Relaxed structures from a DFT study of the aqueous cleavage of the Si-O bond of Si(OSiH3)3-OSiH3 (a cluster model of SiO2) by HF with H3O⁺; 3 further explicit waters, its parts already together

They can include metastable forms and fragments. Learned potentials proposed many of the starting structures.

The reactants' complex (1 F, 22 H, 8 O and 5 Si atoms, charge +1, singlet), relaxed in B3LYP-D4 in a continuum of water:
36
pbc="F F F"
Si 1.725 -1.841 -2.355
O 0.831 -1.165 -1.11
Si -0.723 -0.66 -0.959
O -1.48 -1.535 0.152
Si -1.562 -2.885 1.105
O -1.413 -0.75 -2.409
Si -2.688 -1.125 -3.393
O -0.71 0.885 -0.431
Si -0.433 2.381 -1.129
F 0.488 -0.868 2.951
O 0.653 3.076 2.755
O 2.504 1.914 1.054
O 2.189 -0.586 1.209
O -0.875 0.967 2.351
H 1.063 -3.085 -2.806
H 1.816 -0.873 -3.469
H 3.06 -2.125 -1.791
H -2.443 -3.87 0.435
H -0.208 -3.458 1.274
H -2.141 -2.497 2.408
H -3.456 0.11 -3.668
H -3.549 -2.123 -2.718
H -2.141 -1.68 -4.65
H 0.827 2.328 -1.902
H -0.344 3.353 -0.022
H -1.567 2.706 -2.022
H 1.494 -0.753 1.968
H 0.281 3.91 2.425
H 0.92 3.254 3.672
H -0.346 1.798 2.563
H 3.4 2.201 1.287
H 1.901 2.378 1.683
H 2.343 0.446 1.155
H 1.759 -0.854 0.357
H -0.246 0.086 2.661
H -0.931 0.94 1.366

The products' complex (1 F, 22 H, 8 O and 5 Si atoms, charge +1, singlet), relaxed in B3LYP-D4 in a continuum of water:
36
pbc="F F F"
Si 0.098 2.793 -2.158
O -0.868 1.806 -1.26
Si -1.76 0.573 -0.777
O -2.029 0.638 0.82
Si -2.052 1.703 2.104
O -1.157 -0.857 -1.176
Si -1.281 -2.312 -1.958
O 1.353 0.532 0.772
Si 1.894 1.988 1.363
F -3.195 0.704 -1.492
O 2.197 -0.557 -1.524
O 0.795 -1.767 1.785
O 1.789 -2.976 -0.229
O -1.757 -2.048 1.875
H 1.507 2.573 -1.761
H -0.076 2.476 -3.594
H -0.293 4.194 -1.887
H -3.27 1.418 2.89
H -0.845 1.466 2.925
H -2.067 3.089 1.588
H -2.529 -2.324 -2.756
H -1.309 -3.393 -0.953
H -0.108 -2.458 -2.846
H 0.914 3.06 1.065
H 3.199 2.327 0.748
H 2.028 1.837 2.828
H 3.102 -0.304 -1.77
H 1.648 0.22 -0.127
H 1.668 -0.417 -2.325
H -2.104 -2.105 2.779
H -0.22 -1.906 1.836
H 0.967 -0.81 1.491
H 2.621 -3.439 -0.043
H 1.177 -2.339 1.015
H 2.033 -2.195 -0.78
H -2.068 -1.189 1.531

An intermediate (1 F, 22 H, 8 O and 5 Si atoms, charge +1, singlet), relaxed in B3LYP-D4 in a continuum of water:
36
pbc="F F F"
Si -0.49 -0.434 -3.014
O -0.186 -0.422 -1.369
Si 1.011 0.443 -0.539
O 2.574 -0.11 -0.616
Si 3.866 0.054 -1.624
O 0.561 1.806 0.289
Si 0.407 3.398 -0.109
O 0.745 -0.535 0.917
Si 1.644 -1.862 1.346
F 1.274 1.39 -1.987
O -2.927 1.167 0.843
O -2.298 -1.191 -0.1
O -1.049 0.189 2.479
O -2.107 -2.25 2.299
H -1.495 -1.507 -3.204
H -1.066 0.849 -3.474
H 0.734 -0.767 -3.773
H 4.325 1.462 -1.682
H 3.545 -0.418 -2.992
H 4.951 -0.787 -1.064
H -0.035 4.1 1.121
H 1.697 3.976 -0.555
H -0.617 3.592 -1.164
H 2.973 -1.495 1.888
H 0.872 -2.534 2.422
H 1.797 -2.803 0.213
H -0.258 -0.067 1.807
H -3.814 1.31 1.214
H -2.176 -1.716 0.755
H -2.765 1.916 0.245
H -2.656 -0.288 0.185
H -1.39 -0.994 -0.524
H -1.499 -0.688 2.65
H -1.715 0.716 1.95
H -1.476 -2.965 2.491
H -2.957 -2.534 2.675

An intermediate (1 F, 22 H, 8 O and 5 Si atoms, charge +1, singlet), relaxed in B3LYP-D4 in a continuum of water:
36
pbc="F F F"
Si 0.315 2.102 1.894
O 0.176 1.341 0.413
Si -0.819 0.137 -0.151
O -0.105 -1.175 -0.794
Si 0.162 -1.99 -2.2
O -2.392 0.142 0.298
Si -3.843 0.706 -0.262
O -0.553 -0.751 1.605
Si -1.785 -1.369 2.589
F -1.093 0.907 -1.637
O 3.17 -0.824 -0.676
O 2.319 1.495 -1.199
O 0.985 1.677 -3.368
O 1.912 -1.568 1.718
H -1.012 2.168 2.542
H 1.276 1.373 2.752
H 0.825 3.461 1.611
H 1.025 -1.208 -3.112
H 0.827 -3.265 -1.852
H -1.133 -2.269 -2.868
H -4.178 0.068 -1.556
H -4.857 0.348 0.755
H -3.789 2.178 -0.426
H -2.568 -0.25 3.145
H -2.633 -2.304 1.823
H -1.071 -2.09 3.667
H 0.118 1.495 -2.954
H 4.128 -0.864 -0.533
H 2.759 -1.093 0.179
H 0.387 -1.113 1.712
H 1.893 1.559 -2.135
H 2.713 0.54 -1.036
H 1.546 1.563 -0.572
H 0.932 2.593 -3.686
H 2.375 -1.19 2.484
H 1.986 -2.531 1.827
